Relaxed surfaces of La5Ni2Cu5 (C2/m)

Miller indices refer to the conventional cell with roughly a = 15.7 Å, b = 4.1 Å, c = 11.5 Å, beta = 132.1°. A slab's termination, or an adsorbate's site, needn't be the most stable one. Unless it was free, the lattice is the bulk crystal's, which may come from another functional.

A (10-2) slab (20 Cu, 20 La and 8 Ni atoms), relaxed in r2SCAN with the first 24 atoms held:
48
Lattice="4.0105 0 0 0 25.1613 0 0 0 24.6477" pbc="T T F"
Ni 0 6.829 10.52
Cu 2.005 17.166 10.527
Cu 2.005 21.694 10.475
La 0 9.884 10.945
La 2.005 24.807 10.939
Cu 0 2.164 10.996
La 0 14.744 10.996
La 0 19.604 11.048
La 2.005 4.682 11.054
Cu 2.005 7.794 11.518
Cu 2.005 12.322 11.466
Ni 0 22.66 11.473
Cu 0 3.905 13.13
Ni 2.005 14.201 13.175
Cu 0 24.539 13.182
La 0 7.018 13.594
La 2.005 17.257 13.6
La 2.005 1.815 13.703
Cu 2.005 9.536 13.651
La 0 12.054 13.709
La 2.005 22.117 13.651
Ni 2.005 4.871 14.128
Cu 0 19.695 14.121
Cu 0 15.167 14.173
Cu 0 14.297 8.011
Cu 0 9.726 8.119
La 0 17.295 8.24
Ni 2.005 24.352 8.278
La 2.005 2.45 8.405
La 2.005 12.106 8.421
La 0 22.344 8.362
La 2.005 7.263 8.487
Cu 0 0.348 8.777
Cu 0 4.86 8.883
Ni 2.005 15.313 8.854
Cu 2.005 19.685 8.917
Cu 0 17.176 15.73
Cu 2.005 6.839 15.764
Ni 0 21.548 15.794
Cu 2.005 11.351 15.87
La 0 4.437 16.16
La 0 9.249 16.242
La 0 24.755 16.226
La 2.005 14.517 16.285
Ni 0 12.509 16.369
La 2.005 19.566 16.408
Cu 2.005 1.974 16.529
Cu 2.005 22.563 16.636

A (20-1) slab (20 Cu, 20 La and 8 Ni atoms), relaxed in r2SCAN:
48
Lattice="4.0105 0 0 0 17.0538 0 0 0 31.3084" pbc="T T F"
Cu 0 12.433 8.085
La 2.005 10.243 8.575
La 0 1.669 8.718
Cu 2.005 7.607 9.868
Cu 0 16.094 9.906
La 0 5.329 10.124
La 2.005 13.827 10.085
Cu 2.005 3.042 10.208
Cu 0 11.491 10.301
Ni 0 2.39 11.408
Ni 2.005 10.901 11.476
La 0 8.744 11.823
La 2.005 0.193 11.858
Ni 2.005 6.377 11.953
Ni 0 14.885 11.989
Cu 0 5.858 13.22
Cu 2.005 14.377 13.245
La 2.005 3.664 13.252
La 0 12.188 13.303
Cu 0 1.49 13.87
Cu 2.005 10.009 13.887
La 2.005 7.136 14.989
La 0 15.647 15.024
Cu 0 4.479 15.642
Cu 2.005 13.032 15.666
La 2.005 1.865 16.284
La 0 10.376 16.319
Cu 0 7.502 17.421
Cu 2.005 16.021 17.438
La 2.005 5.324 18.006
Cu 0 3.134 18.064
Cu 2.005 11.654 18.088
La 0 13.848 18.057
Ni 2.005 2.627 19.319
Ni 0 11.135 19.355
La 0 0.265 19.45
La 2.005 8.767 19.485
Ni 0 6.61 19.832
Ni 2.005 15.121 19.901
Cu 2.005 6.021 21.007
Cu 0 14.469 21.1
La 0 3.684 21.223
La 2.005 12.183 21.184
Cu 2.005 1.418 21.402
Cu 0 9.905 21.44
La 2.005 15.842 22.59
La 0 7.268 22.733
Cu 2.005 5.079 23.223

A (310) slab (20 Cu, 20 La and 8 Ni atoms), relaxed in r2SCAN with the first 24 atoms held:
48
Lattice="9.8786 0 0 -3.7951 9.7208 0 0 0 25.1701" pbc="T T F"
Cu -1.274 4.455 10.61
Ni 4.682 8.46 10.747
Cu 4.534 2.779 10.847
La 1.353 3.115 10.761
La -2.516 7.155 10.925
La 7.436 1.528 11.19
Cu 0.599 6.389 11.19
Cu 0.46 0.278 11.534
La 3.715 5.623 11.455
Ni 6.395 4.318 11.633
La -0.154 9.662 11.619
Cu 2.473 8.323 11.77
Cu 6.163 5.983 13.4
Ni 6.035 0.268 13.537
Cu 2.092 4.308 13.636
La -1.089 4.644 13.551
La 4.92 8.683 13.715
La 4.994 3.057 13.98
Cu -1.843 7.917 13.98
La 1.273 7.151 14.245
Cu 7.897 1.806 14.324
La 1.199 1.47 14.409
Ni 3.953 5.846 14.423
Cu 3.825 0.13 14.56
Cu 1.362 2.909 7.916
La 3.915 1.478 8.227
La -0.036 5.563 8.201
Cu 7.118 1.314 8.279
Ni -2.565 6.904 8.321
La -3.687 9.713 8.481
La 6.275 4.18 8.693
Cu 3.087 4.669 8.7
Ni -0.865 2.799 8.875
Cu 4.966 6.771 8.916
La 2.417 8.152 8.919
Cu -0.714 8.436 8.856
Ni 3.417 1.787 16.295
Cu -0.53 5.87 16.314
La 6.219 6.154 16.252
Cu 3.67 7.535 16.255
La 6.156 0.405 16.477
Cu 5.549 9.637 16.47
La 2.444 4.593 16.689
Ni 1.322 7.402 16.849
La 8.515 3.107 16.944
Cu 5.312 3.271 16.891
La -1.207 8.743 16.969
Cu 1.189 1.676 17.254

A (20-3) slab (15 Cu, 15 La and 6 Ni atoms), relaxed in r2SCAN with the first 14 atoms held:
36
Lattice="4.0105 0 0 -2.0052 17.9862 0 0 0 26.565" pbc="T T F"
Ni 2.005 3.571 11.317
Cu 2.005 8.256 11.534
Ni 2.005 12.94 11.751
La 0 10.738 11.963
La 2.005 15.9 12.623
Cu 0 13.748 12.881
Cu 2.005 5.177 13.284
La 0 2.712 13.391
Cu 2.005 0.248 13.498
Cu 2.005 9.663 13.901
La 0 7.512 14.16
La 2.005 12.673 14.819
Ni 0 10.471 15.031
Cu 0 15.155 15.248
La 2.005 3.769 8.276
Ni 0 5.775 8.401
Cu 0 0.955 8.516
La 0 8.961 9.019
Cu 2.005 6.832 9.101
Cu 2.005 16.531 9.515
Cu 2.005 11.305 9.833
La 0 13.763 9.83
Cu 0 2.755 10.226
La 2.005 0.489 10.54
La 0 5.758 11.092
Ni 2.005 1.931 15.476
La 2.005 17.66 15.639
La 2.005 4.962 16.37
Cu 0 2.739 16.552
Cu 0 12.152 16.946
Cu 0 7.278 17.009
La 2.005 9.744 16.975
Cu 0 16.505 17.579
La 2.005 14.418 17.783
Ni 2.005 17.532 18.339
La 2.005 1.494 18.406

A (001) slab (10 Cu, 10 La and 4 Ni atoms), relaxed in r2SCAN with the first 11 atoms held:
24
Lattice="4.0105 0 0 -2.0052 7.8357 0 0 0 31.4284" pbc="T T F"
Cu 0 6.196 12.238
Ni 2.005 7.443 12.85
La 2.005 4.424 13.485
Cu 0 1.954 13.821
La 0 7.67 15.083
Cu 2.005 5.55 16.345
La 0 3.08 16.681
Ni 0 0.061 17.317
Cu 2.005 1.307 17.929
La 0 6.058 18.547
Cu 2.005 3.669 19.346
Cu 0 5.794 7.998
La 2.005 3.311 8.207
Ni 2.005 0.302 8.899
Cu 0 1.564 9.305
La 2.005 6.384 10.055
Cu 0 3.893 10.708
La 2.005 1.493 11.574
La 0 1.29 20.072
Cu 2.005 5.995 20.837
Ni 0 7.2 21.579
La 0 4.188 21.965
Cu 2.005 1.81 22.23
La 2.005 7.707 23.384

A (30-1) slab (25 Cu, 25 La and 10 Ni atoms), relaxed in r2SCAN:
60
Lattice="4.0105 0 0 0 26.6075 0 0 0 26.9456" pbc="T T F"
Cu 0 23.73 8.022
La 2.005 15.331 8.288
La 0 5.048 8.419
Ni 2.005 18.51 8.461
La 0 20.67 8.476
La 2.005 26.05 8.501
La 0 9.825 8.58
Cu 0 13.069 8.593
Cu 0 1.85 8.839
Cu 0 17.36 8.925
Ni 2.005 22.812 8.938
Cu 2.005 7.465 8.992
Cu 2.005 5.301 10.447
Ni 0 26.594 10.437
Cu 0 15.201 10.572
La 2.005 12.568 10.672
Cu 2.005 21.21 10.841
Cu 2.005 9.55 10.891
La 2.005 2.305 11.036
La 2.005 18.181 11.002
La 0 23.524 10.986
La 0 7.396 11.268
Ni 0 4.356 11.461
Cu 2.005 25.697 11.533
Cu 0 13.427 12.642
Ni 2.005 8.126 13.21
La 2.005 15.56 13.22
La 0 20.873 13.322
Cu 0 2.814 13.441
La 0 10.31 13.473
Cu 0 17.805 13.505
Cu 2.005 23.613 13.473
La 0 26.354 13.624
La 2.005 5.06 13.725
Ni 2.005 12.493 13.736
Cu 0 7.192 14.303
Cu 2.005 21.53 15.413
Ni 0 16.263 15.484
La 0 13.224 15.677
La 2.005 2.438 15.943
La 2.005 18.314 15.91
La 0 23.703 15.959
Cu 2.005 11.07 16.054
Cu 2.005 26.017 16.105
La 2.005 8.052 16.273
Cu 0 5.418 16.374
Cu 2.005 15.319 16.499
Ni 0 20.633 16.508
Cu 0 3.259 18.021
Cu 2.005 13.155 17.954
Ni 2.005 24.415 18.007
Cu 0 18.77 18.107
Cu 0 7.551 18.353
La 0 10.795 18.366
La 2.005 21.177 18.445
Ni 2.005 2.11 18.485
La 0 15.571 18.526
La 0 26.557 18.469
La 2.005 5.288 18.658
Cu 0 23.497 18.924
